Relaxed structures: amorphous SiO2/HfO2 with an oxide layer of 75% Ga and 25% Ce

Each slab has the added oxide between SiO2 below and HfO2 above. Learned potentials melted, quenched and relaxed it. DFT then relaxed only its middle, for up to 12 steps.

A slab (Ce2Ga6Hf24O109Si24), relaxed in r2SCAN:
165
Lattice="10.5 0 0 0 10.5 0 0 0 29" pbc="T T F"
O 1.498 8.148 5.324
O 9.318 9.075 5.426
O 4.139 8.991 5.453
O 3.448 6.298 5.744
O 6.758 9.815 5.693
Si 2.994 7.885 5.927
Si 0.307 8.926 6.115
O 0.81 10.486 6.218
Si 5.265 9.789 6.379
Si 8.231 9.89 6.352
O 5.073 0.924 6.554
O 8.931 0.849 6.743
O 4.364 3.748 6.784
O 0.397 2.699 6.996
Si 3.603 5.219 7.004
Si 0.012 1.104 7.106
Si 4.455 2.186 7.391
O 2.082 4.79 7.435
O 2.825 8.132 7.534
O 10.45 8.149 7.533
O 2.952 1.601 7.589
O 5.263 8.869 7.757
O 8.076 9.159 7.785
Si 1.056 3.74 8.105
O 4.382 6.175 8.112
O 8.307 6.559 8.204
Si 4.171 7.804 8.393
Si 9.045 8.014 8.363
O 0.596 0.721 8.604
O 5.297 2.321 8.79
Si 2.056 1.378 8.922
O 6.665 4.502 8.905
O 10.365 4.466 8.911
O 1.801 2.921 9.34
Si 7.537 5.745 9.403
O 9.41 8.579 9.846
O 2.739 0.312 9.888
Si 5.885 3.405 9.851
O 3.91 8.336 9.886
O 6.535 6.687 10.218
Si 10.185 5.032 10.418
O 0.379 6.497 10.368
O 4.707 4.192 10.623
O 8.578 5.285 10.574
Si 3.077 9.471 10.678
O 2.826 6.099 10.768
O 6.868 2.679 10.918
O 1.614 8.6 11.004
Si 10.252 9.062 11.116
O 0 0.133 11.303
Si 1.568 6.87 11.4
O 6.251 8.748 11.411
Si 3.86 5.155 11.618
Si 6.205 7.157 11.725
O 0.053 4.359 11.815
O 4.012 10.035 11.846
O 4.883 6.319 12.216
Si 7.234 2.027 12.391
O 9.819 8.313 12.425
Si 5.535 9.808 12.376
O 6.36 0.654 12.513
O 8.824 1.696 12.483
O 3.008 4.298 12.632
Si 10.309 1.037 12.679
O 1.004 2.07 12.857
O 1.25 6.698 12.938
O 7.153 6.868 13.025
Ga 1.378 3.797 13.289
Ce 8.968 5.504 13.458
O 6.894 3.06 13.558
O 5.343 8.888 13.716
O 2.635 8.761 13.777
O 10.342 0.011 13.96
Hf 0.676 8.436 14.153
O 10.499 4.423 14.471
Si 3.932 9.193 14.606
O 4.011 0.27 14.842
Hf 5.97 6.761 14.941
O 9.755 6.944 14.899
O 7.346 5.16 15.019
O 2.665 3.601 15.117
O 4.489 5.552 15.077
Ga 6.867 3.278 15.43
O 1.326 1.285 15.784
Hf 3.184 1.758 15.809
Si 3.177 4.992 15.841
O 4.46 8.207 15.78
O 8.633 9.723 15.756
O 1.915 5.981 15.867
Hf 9.918 0.8 15.993
Ga 0.133 5.698 16.044
O 1.128 8.818 15.964
O 8.414 2.36 16.101
O 5.225 2.689 16.156
O 6.562 7.194 16.783
Ce 8.49 8.467 17.349
O 3.623 4.7 17.418
O 9.917 4.704 17.437
O 10.386 7.175 17.547
O 3.287 9.884 17.628
O 10.269 10.072 17.648
O 6.855 4.067 17.732
O 6.568 9.695 17.663
O 3.064 2.196 17.808
O 10.361 2.18 17.836
Hf 4.943 8.402 17.818
Ga 8.658 3.215 17.889
O 3.2 7.339 17.873
Hf 1.534 8.443 17.911
Ga 5.032 3.224 17.982
Ga 1.448 2.871 18.456
O 5.166 1.598 18.996
O 8.261 1.629 18.964
O 8.328 6.809 19.084
Hf 3.292 0.536 19.23
Hf 6.792 5.517 19.188
Hf 3.258 5.813 19.179
Hf 10.168 5.828 19.172
O 5.221 6.817 19.151
Hf 6.745 0.35 19.255
Hf 10.137 0.618 19.312
O 1.526 4.355 19.491
O 1.44 6.828 19.461
O 4.927 4.295 19.621
O 1.478 9.563 19.625
O 8.526 9.645 19.65
O 1.496 1.528 19.72
O 8.61 4.292 19.66
O 4.921 9.571 19.671
O 3.235 0.178 21.304
O 6.754 0.18 21.309
O 10.25 0.185 21.31
O 3.251 5.431 21.308
O 6.732 5.433 21.309
O 10.251 5.434 21.304
O 3.244 2.901 21.491
O 6.739 2.907 21.497
O 10.245 2.912 21.507
O 3.248 8.154 21.499
O 6.751 8.157 21.506
O 10.25 8.157 21.497
Hf 1.497 4.025 21.788
Hf 4.989 4.027 21.792
Hf 8.492 4.022 21.79
Hf 1.498 9.275 21.79
Hf 4.997 9.268 21.788
Hf 8.501 9.276 21.796
Hf 3.241 1.438 22.885
Hf 6.742 1.441 22.887
Hf 10.246 1.439 22.893
Hf 3.247 6.687 22.891
Hf 6.746 6.686 22.893
Hf 10.249 6.691 22.887
O 1.493 0.147 23.265
O 4.992 0.147 23.252
O 8.499 0.148 23.267
O 1.499 2.589 23.316
O 4.989 2.587 23.316
O 8.488 2.588 23.315
O 1.499 5.397 23.259
O 4.992 5.395 23.27
O 8.494 5.397 23.256
O 1.497 7.839 23.317
O 4.996 7.837 23.319
O 8.502 7.837 23.319

A slab (Ce2Ga6Hf24O109Si24), relaxed in r2SCAN:
165
Lattice="10.5 0 0 0 10.5 0 0 0 29" pbc="T T F"
O 9.98 6.447 5.218
O 8.835 9.25 5.238
O 8.344 1.584 5.645
O 1.002 4.284 5.564
Si 9.176 7.733 5.856
O 4.013 0.08 6.019
O 3.7 4.014 5.981
O 8.813 4.104 5.959
O 7.734 7.048 6.048
O 5.351 8.254 6.012
O 2.123 1.965 6.084
Si 10.143 5.045 6.058
Si 8.335 0.041 6.167
O 6.27 3.27 6.23
Si 2.203 3.553 6.389
O 1.362 9.98 6.443
Si 7.845 2.907 6.48
O 6.756 10.362 6.507
O 5.545 5.747 6.599
Si 5.262 9.753 6.635
Si 2.582 0.539 6.672
Si 6.294 7.138 6.729
Si 5.084 4.227 6.798
O 10.095 8.07 7.153
O 9.394 0.018 7.422
Si 0.196 9.522 7.508
O 10.331 5.324 7.66
O 1.98 3.914 7.978
O 7.871 2.614 8.095
O 4.989 9.603 8.222
O 2.798 0.661 8.271
O 6.611 7.559 8.277
O 4.756 4.007 8.367
Si 0.583 4.335 8.707
O 10.26 2.956 8.88
O 0.914 9.46 8.957
Si 5.394 8.267 9.118
Si 8.755 2.693 9.423
O 4.036 7.452 9.413
Si 1.977 0.152 9.585
Si 4.941 3.828 9.947
O 6.01 2.653 10.153
O 8.284 1.399 10.333
O 1.52 1.586 10.349
O 1.098 4.426 10.283
O 3.525 3.312 10.525
O 8.575 3.909 10.49
O 6.13 8.46 10.575
O 2.79 9.803 10.662
Si 1.989 3.083 10.833
O 5.441 5.126 10.779
O 0.552 7.503 10.771
Si 6.835 1.648 11.069
Ce 2.659 7.668 11.076
O 5.89 0.37 11.23
Si 5.781 9.389 11.808
O 9.015 6.176 11.973
Si 10.108 7.387 12.073
O 3.498 6.064 12.225
Si 4.987 5.452 12.342
O 1.717 3.295 12.43
Ce 9.31 4.197 12.436
O 7.132 2.257 12.548
O 9.459 8.772 12.537
O 4.399 8.905 12.583
O 5.032 3.954 13.049
O 0.757 6.715 13.106
O 5.93 6.451 13.189
O 6.537 9.465 13.314
Si 6.355 3.232 13.64
O 7.541 4.388 13.678
Si 1.604 3.183 14.045
Ga 8.405 9.126 13.994
Si 4.973 9.42 14.085
O 0.15 2.504 14.217
O 4.337 0.362 14.286
Ga 7.233 6.198 14.455
O 9.745 5.302 14.627
Si 0.693 6.078 14.606
O 1.688 4.72 14.731
O 8.773 0.095 14.926
O 8.185 7.617 14.887
O 2.701 2.496 15
O 6.072 2.553 15.029
O 1.256 10.308 15.228
Ga 2.919 0.68 15.345
O 4.864 8.525 15.372
O 1.133 7.238 15.595
Hf 10.172 1.106 15.789
O 7.318 5.288 16.113
O 8.819 2.692 16.188
Ga 9.058 4.532 16.244
Ga 7.046 2.229 16.503
O 3.938 4.91 16.794
Hf 1.375 8.754 16.854
O 0.921 2.248 17.05
Hf 2.199 3.972 16.953
O 3.063 10.321 17.023
O 0.136 4.982 17.153
Ga 4.707 8.799 17.186
O 6.642 0.712 17.358
Hf 5.744 5.31 17.551
O 5.928 7.403 17.562
O 0.082 10.319 17.591
O 3.075 7.88 17.666
O 3.28 2.434 17.878
O 6.792 3.466 17.855
O 0.091 7.662 18.109
Hf 1.815 0.987 18.365
O 1.988 4.545 18.913
O 7.15 5.824 19.011
O 5.148 9.46 18.956
Hf 0.211 5.669 19.081
Hf 6.625 0.569 19.264
O 8.061 9.514 19.315
O 5.114 4.48 19.414
Hf 6.816 7.72 19.408
O 1.69 9.593 19.38
O 9.261 4.475 19.562
Hf 10.021 8.897 19.569
Hf 3.604 3.28 19.677
Hf 7.387 3.861 19.738
Hf 3.227 8.195 19.673
O 8.051 1.874 19.914
O 5.117 1.791 20.081
O 1.888 1.881 20.084
O 1.655 6.991 20.117
O 8.932 7.255 20.077
O 4.99 7.194 20.163
O 3.372 3.163 21.729
O 6.877 3.168 21.731
O 10.373 3.165 21.725
O 3.387 8.417 21.736
O 6.883 8.419 21.741
O 10.378 8.414 21.738
O 3.378 0.641 21.926
O 6.879 0.645 21.932
O 10.379 0.64 21.92
O 3.378 5.894 21.924
O 6.878 5.895 21.931
O 10.378 5.893 21.924
Hf 1.627 1.759 22.21
Hf 5.127 1.759 22.217
Hf 8.63 1.76 22.214
Hf 1.629 7.01 22.219
Hf 5.13 7.011 22.223
Hf 8.63 7.013 22.224
Hf 3.375 4.424 23.31
Hf 6.877 4.425 23.315
Hf 10.376 4.423 23.308
Hf 3.38 9.675 23.318
Hf 6.88 9.677 23.322
Hf 10.38 9.678 23.316
O 1.627 0.327 23.741
O 5.126 0.327 23.746
O 8.633 0.328 23.743
O 1.625 3.134 23.679
O 5.125 3.134 23.684
O 8.627 3.135 23.683
O 1.627 5.574 23.739
O 5.124 5.573 23.746
O 8.629 5.574 23.744
O 1.632 8.385 23.688
O 5.13 8.387 23.692
O 8.63 8.386 23.696

A slab (Ce2Ga6Hf24O109Si24), relaxed in r2SCAN:
165
Lattice="10.5 0 0 0 10.5 0 0 0 29" pbc="T T F"
O 6.786 10.088 5.387
O 1.712 0.873 5.516
O 9.535 0.22 5.593
O 4.285 0.281 5.581
O 4.627 8.132 5.647
O 7.779 2.079 5.947
O 3.583 2.873 5.939
O 4.343 5.45 5.894
O 2.183 6.984 5.962
Si 5.308 9.598 5.998
Si 8.001 0.454 6.125
Si 3.167 1.306 6.148
Si 0.483 0.132 6.327
O 9.868 6.897 6.272
Si 3.774 6.914 6.358
O 8.024 4.979 6.538
O 0.832 9.074 6.601
Si 4.42 4.039 6.722
Si 0.841 7.464 6.75
Si 7.532 3.424 6.87
O 5.934 3.531 6.929
Si 8.569 6.41 7.161
O 7.524 7.674 7.403
O 5.565 9.463 7.595
O 7.997 10.326 7.654
O 0.487 0.898 7.774
O 3.092 1.121 7.753
O 3.866 6.94 8.003
O 8.294 2.97 8.222
O 3.903 4.361 8.236
Si 7.041 9.083 8.157
O 1.005 6.893 8.274
Si 1.804 0.98 8.719
O 9.058 6.115 8.671
Si 3.947 5.738 9.109
Si 10.306 6.865 9.364
O 1.789 2.337 9.594
O 7.235 8.709 9.711
O 9.84 8.358 9.768
O 1.717 10.252 9.766
Si 8.404 3.034 9.855
O 5.309 6.08 9.954
O 2.792 5.675 10.232
O 7.199 2.127 10.444
O 9.839 2.515 10.396
O 0.25 6.009 10.616
Si 8.599 8.943 10.619
O 8.649 0.056 10.716
O 8.156 4.422 10.668
Si 0.868 2.514 10.904
O 5.949 0.003 11.214
Si 7.34 0.796 11.317
Si 1.599 5.452 11.296
Si 1.8 10.252 11.392
Si 5.491 6.569 11.488
O 1.29 3.876 11.619
O 3.371 10.124 11.673
O 5.046 8.081 11.801
O 1.239 1.261 11.937
O 7.059 6.377 11.985
O 8.512 8.431 12.123
O 0.924 9.142 12.111
Si 4.849 9.685 12.076
Si 7.899 4.938 12.168
O 4.707 5.504 12.419
O 1.731 6.071 12.751
O 7.638 1.02 12.912
O 9.194 5.415 13.005
O 6.84 4.083 13.064
Si 5.279 4.415 13.483
O 4.586 2.99 13.62
O 5.016 10.105 13.608
Hf 8.272 7.324 13.793
O 9.769 2.552 13.938
Ga 0.432 9.038 13.862
Si 8.745 1.336 14.102
O 9.837 0.113 14.24
Hf 0.617 5.229 14.216
O 10.139 7.485 14.393
O 1.752 3.521 14.488
Hf 1.055 1.498 14.571
Ga 6.436 10.493 14.612
O 7.299 8.83 14.819
O 1.711 9.951 14.791
O 4.695 5.054 14.93
O 7.454 5.987 15.03
O 3.132 1.352 15.072
O 7.617 1.32 15.316
Hf 3.621 3.198 15.401
O 1.87 6.072 15.427
O 4.182 8.429 15.61
Ga 3.423 10.122 15.688
Hf 3.681 6.603 15.931
O 10.018 4.663 15.995
O 5.493 0.106 16.259
O 0.771 1.944 16.444
Ga 8.206 5.025 16.387
O 4.969 2.778 16.948
Ce 6.523 8.358 16.9
Ga 0.722 3.936 17.239
O 5.368 6.506 17.179
O 2.618 3.729 17.312
Hf 6.561 1.498 17.38
O 7.843 3.349 17.416
O 8.054 6.631 17.434
O 2.827 10.464 17.489
O 2.87 6.829 17.749
O 7.667 10.175 17.669
Ga 1.351 1.201 18.057
O 0.027 5.502 18.532
O 0.063 0.114 18.554
O 0.229 2.876 18.699
O 5.169 8.735 18.672
Hf 3.954 3.045 18.821
O 5.186 1.268 18.941
Hf 1.473 6.807 19.118
Hf 8.881 3.186 19.212
Ce 4.659 6.485 19.241
Hf 8.911 6.656 19.198
O 10.337 8.081 19.225
Hf 8.967 9.957 19.227
Hf 3.849 10.123 19.179
O 5.182 4.497 19.25
O 8.025 1.425 19.595
O 2.598 1.502 19.562
O 7.755 8.291 19.714
O 8 4.917 19.778
O 2.582 5.183 19.773
O 2.661 8.44 19.787
O 3.838 3.181 21.365
O 9.089 3.177 21.361
O 3.839 6.68 21.363
O 9.088 6.676 21.362
O 3.838 10.178 21.364
O 9.087 10.176 21.362
O 1.31 3.177 21.56
O 6.561 3.177 21.559
O 1.31 6.679 21.559
O 6.559 6.677 21.557
O 1.31 10.179 21.559
O 6.559 10.177 21.557
Hf 2.422 1.429 21.848
Hf 7.672 1.427 21.844
Hf 2.423 4.93 21.848
Hf 7.673 4.927 21.844
Hf 2.424 8.429 21.847
Hf 7.672 8.428 21.844
Hf 5.087 3.177 22.949
Hf 10.335 3.177 22.948
Hf 5.086 6.676 22.948
Hf 10.335 6.676 22.947
Hf 5.087 10.176 22.949
Hf 10.336 10.176 22.948
O 3.789 1.43 23.322
O 9.038 1.43 23.319
O 3.789 4.934 23.323
O 9.039 4.929 23.32
O 3.789 8.43 23.323
O 9.038 8.428 23.319
O 0.981 1.427 23.372
O 6.231 1.427 23.37
O 0.979 4.927 23.37
O 6.231 4.926 23.37
O 0.981 8.428 23.372
O 6.232 8.426 23.367

A slab (Ce2Ga6Hf24O109Si24), relaxed in r2SCAN:
165
Lattice="10.5 0 0 0 10.5 0 0 0 29" pbc="T T F"
O 10.209 9.089 5.44
O 7.659 10.104 5.43
O 9.969 1.146 5.527
O 5.818 1.536 5.545
O 5.078 9.391 5.505
O 4.571 6.675 5.621
O 2.568 8.235 5.64
O 1.618 2.688 5.79
Si 6.171 0 6.006
O 4.926 4.071 5.992
O 2.42 5.132 6.031
Si 9.177 10.267 5.96
Si 4.148 8.184 6.094
O 7.561 3.459 6.179
Si 1.2 8.951 6.154
O 1.77 10.483 6.166
Si 0.911 1.338 6.296
Si 6.017 2.934 6.384
Si 4.015 5.354 6.409
Si 1.333 4.062 6.625
O 10.188 4.301 6.632
Si 8.727 3.839 7.269
O 0.701 8.116 7.458
O 6.209 0.022 7.636
O 9.097 10.41 7.6
O 4.386 8.223 7.717
O 0.667 1.459 7.896
O 5.759 2.565 7.955
O 4.184 5.686 8.018
O 1.819 3.884 8.146
O 8.077 5.046 8.13
O 8.884 2.545 8.242
Si 9.695 1.157 8.486
Si 5.887 1.155 8.746
Si 4.749 7.035 8.777
O 6.361 6.863 8.987
Si 0.97 7.788 8.993
O 1.937 6.5 9.338
Si 7.324 5.654 9.42
O 4.544 0.634 9.501
Si 2.128 3.466 9.692
O 10.067 7.432 9.675
O 2.276 1.83 9.783
O 6.583 4.335 9.934
O 9.501 0.69 10.01
O 6.831 1.648 9.985
O 1.848 8.772 9.955
O 4.231 7.413 10.245
O 3.526 4.051 10.383
Si 2.654 7.415 10.537
Si 3.381 0.951 10.569
O 0.911 3.812 10.735
O 8.119 6.285 10.679
Si 6.959 3.05 10.837
Si 9.257 7.359 11.071
Si 9.044 0.024 11.429
O 8.947 8.921 11.358
O 8.445 3.143 11.486
O 3.01 10.269 11.586
O 3.775 1.977 11.827
Si 4.233 3.559 11.796
O 5.822 3.298 11.969
O 2.348 6.921 11.995
O 7.669 0.435 12.18
O 10.217 0.687 12.378
Ce 10.33 3.094 12.398
O 9.842 6.765 12.469
O 3.757 4.46 13.04
Ga 2.432 5.675 13.273
Hf 3.092 0.55 13.435
O 1.701 2.027 13.453
Si 7.416 0.248 13.804
O 1.017 4.617 13.896
O 6.17 9.803 14.021
O 3.656 9.052 14.097
Ga 10.281 0.312 14.222
O 4.607 1.514 14.22
O 1.326 9.803 14.302
O 7.346 1.797 14.361
Hf 10.052 6.257 14.351
O 1.609 7.048 14.434
O 8.707 10.031 14.506
O 9.088 4.543 14.562
Si 2.251 8.521 14.76
O 10.073 2.095 14.87
O 5.502 6.95 15.037
Ga 5.272 8.77 15.185
Hf 1.478 2.908 15.293
Hf 8.199 3.05 15.606
O 6.541 4.467 15.616
O 9.218 7.323 15.72
O 2.593 1.316 15.845
Ce 4.902 2.716 15.799
O 2.985 4.089 15.883
Si 5.945 5.898 16.155
O 2.728 8.432 16.265
O 6.571 2.038 16.888
O 5.647 9.286 16.92
Ga 8.24 7.982 17.139
O 4.738 5.458 17.204
O 9.004 2.457 17.343
O 6.911 6.622 17.298
O 1.197 2.953 17.415
O 8.345 9.791 17.739
O 0.98 9.924 17.715
O 1.659 6.3 17.78
Hf 2.333 1.037 17.886
Hf 2.726 4.565 17.929
Ga 7.765 1.111 18.088
O 3.903 2.517 18.096
Hf 2.459 8.297 18.165
O 9.379 7.714 18.602
O 3.524 10.127 18.578
O 9.371 4.647 18.852
O 4.158 7.686 18.931
Hf 5.459 9.516 18.867
Hf 10.261 2.846 19.013
Hf 0.054 6.143 19.125
Hf 5.572 6.196 19.051
Hf 10.041 9.688 19.077
O 6.364 0.854 19.376
O 9.206 1.041 19.383
Ga 5.064 3.184 19.395
O 1.298 1.294 19.548
O 1.315 4.402 19.543
O 6.498 4.387 19.521
O 3.967 4.757 19.46
O 6.596 7.968 19.573
O 1.109 8.095 19.637
O 0.054 2.747 21.192
O 5.304 2.749 21.196
O 0.059 6.25 21.195
O 5.307 6.248 21.195
O 0.057 9.752 21.195
O 5.307 9.751 21.197
O 2.582 2.749 21.394
O 7.833 2.748 21.392
O 2.586 6.247 21.393
O 7.835 6.248 21.39
O 2.585 9.749 21.393
O 7.834 9.749 21.399
Hf 1.471 0.998 21.678
Hf 6.722 0.998 21.682
Hf 1.472 4.498 21.679
Hf 6.721 4.498 21.679
Hf 1.474 7.998 21.679
Hf 6.723 7.998 21.681
Hf 4.057 2.748 22.784
Hf 9.308 2.747 22.78
Hf 4.059 6.247 22.782
Hf 9.308 6.247 22.78
Hf 4.059 9.748 22.782
Hf 9.311 9.747 22.783
O 0.104 4.498 23.15
O 0.107 0.999 23.152
O 2.914 0.999 23.205
O 5.355 1 23.154
O 8.165 1 23.207
O 2.912 4.499 23.208
O 5.354 4.497 23.152
O 8.163 4.498 23.203
O 0.106 7.999 23.151
O 2.915 7.999 23.204
O 5.356 7.996 23.153
O 8.165 7.995 23.207

A slab (Ce2Ga6Hf24O109Si24), relaxed in r2SCAN:
165
Lattice="10.5 0 0 0 10.5 0 0 0 29" pbc="T T F"
O 7.376 3.233 5.043
O 6.539 0.26 5.451
Si 7.037 1.801 5.828
O 9.09 5.178 5.943
O 6.461 5.6 5.997
Si 7.638 4.477 6.084
O 8.537 1.467 6.356
O 10.352 9.984 6.412
O 4.227 7.091 6.457
O 6.605 8.215 6.515
O 0.634 2.072 6.636
O 5.668 2.308 6.568
O 10.481 7.232 6.671
Si 6.073 9.755 6.667
Si 5.798 6.813 6.826
O 4.453 9.65 6.804
Si 9.944 0.983 6.942
O 2.06 8.692 6.938
O 3.15 3.108 7.033
O 0.946 4.693 7.045
Si 10.15 5.696 7.068
Si 0.469 8.68 7.188
Si 3.575 8.362 7.274
Si 1.544 3.213 7.374
O 7.687 3.846 7.582
Si 4.573 2.698 7.694
O 6.627 10.364 8.083
O 5.784 6.479 8.433
O 9.738 0.863 8.543
O 4.537 1.378 8.65
O 5.279 3.87 8.608
O 9.519 5.755 8.562
O 0.088 8.867 8.77
O 3.736 7.984 8.863
O 1.504 2.949 8.961
Si 6.876 3.673 8.966
Si 5.978 0.838 9.215
O 6.971 2.131 9.419
Si 4.773 6.976 9.649
Si 10.247 10.247 9.582
Si 8.729 5.795 9.918
O 7.487 4.724 10.002
O 1.057 0.511 10.207
O 8.163 7.286 10.184
Si 1.008 2.16 10.329
O 3.78 5.984 10.502
O 6.237 0.064 10.611
O 9.031 10.053 10.614
O 9.984 2.493 10.847
O 5.713 7.507 10.869
O 9.75 5.394 11.082
Si 7.652 10.364 11.421
O 1.96 2.609 11.549
Si 7.219 7.486 11.498
Si 3.325 6.219 12.054
O 7.976 1.262 12.243
O 7.404 8.945 12.19
Si 9.312 2.254 12.318
O 2.677 7.662 12.379
O 2.274 5.001 12.491
O 7.712 6.278 12.515
Si 9.117 5.363 12.579
Si 2.257 3.385 12.928
O 8.883 3.744 12.882
O 4.541 5.953 13.119
O 10.36 1.399 13.236
O 3.639 2.794 13.481
O 10.168 6.101 13.519
O 3.486 0.132 13.557
Ga 2.808 8.969 13.678
O 5.785 1.425 14.026
Si 4.189 1.432 14.21
O 1.185 3.528 14.186
Ga 10.246 10.467 14.325
Ga 1.127 5.453 14.365
O 1.052 9.128 14.41
O 8.41 10.041 14.377
Si 4.239 6.338 14.665
O 4.222 8.025 14.695
Ga 7.375 1.169 14.773
O 2.721 5.96 15.154
O 8.655 2.336 15.361
O 5.379 5.801 15.658
O 3.772 1.597 15.807
O 0.057 5.163 15.887
Hf 10.194 3.202 16.107
Hf 8.229 9.068 16.14
O 2.818 9.554 16.335
O 10.13 10.418 16.259
O 6.912 0.266 16.352
O 9.816 7.817 16.42
Ga 4.534 8.751 16.389
Ga 1.008 8.88 16.387
O 6.454 8.132 16.485
O 0.754 2.12 17.484
Hf 6.08 6.307 17.465
Ce 3.007 0.903 17.627
Hf 10.115 6.102 17.618
O 9.22 4.047 17.719
O 1.477 7.416 17.694
O 4.283 7.413 17.698
O 8.074 6.41 17.94
O 4.822 9.867 17.951
O 8.37 9.643 18.132
O 1.297 4.855 18.176
O 4.649 4.906 18.156
O 1.168 9.997 18.209
Hf 6.561 0.492 18.288
Hf 2.908 6.033 18.427
Hf 9.948 0.612 18.463
O 5.289 1.972 18.529
O 8.106 1.709 18.636
O 2.89 2.34 19.32
O 6.128 7.22 19.451
O 10.166 7.271 19.462
Hf 1.203 3.421 19.601
Hf 4.698 3.514 19.605
Hf 8.501 3.462 19.567
Hf 4.615 8.63 19.636
Ce 8.168 8.004 19.665
Hf 1.269 8.601 19.65
O 10.19 2.108 19.856
O 2.95 7.351 19.922
O 6.615 4.234 20.007
O 2.984 4.709 20.134
O 3.021 9.889 20.096
O 6.402 9.857 20.062
O 10.056 9.856 20.134
O 10.011 4.673 20.17
O 1.269 3.459 21.768
O 4.763 3.46 21.767
O 8.266 3.464 21.762
O 1.263 8.71 21.765
O 4.772 8.711 21.763
O 8.262 8.712 21.765
O 8.266 0.74 21.95
O 1.265 0.735 21.965
O 4.768 0.735 21.959
O 1.268 5.985 21.96
O 4.766 5.987 21.957
O 8.265 5.988 21.958
Hf 6.515 4.872 22.248
Hf 10.015 4.873 22.248
Hf 3.015 10.123 22.248
Hf 6.518 10.12 22.247
Hf 10.013 10.122 22.249
Hf 3.017 4.87 22.253
Hf 4.768 2.205 23.35
Hf 8.266 2.206 23.344
Hf 1.266 7.456 23.348
Hf 4.767 7.456 23.348
Hf 8.265 7.457 23.349
Hf 1.266 2.208 23.352
O 3.015 3.498 23.727
O 6.514 3.497 23.718
O 10.014 3.5 23.72
O 3.016 8.749 23.717
O 6.515 8.748 23.724
O 10.011 8.749 23.721
O 3.017 1.057 23.776
O 6.52 1.055 23.773
O 10.011 1.058 23.775
O 3.017 6.308 23.776
O 6.514 6.306 23.775
O 10.015 6.308 23.774
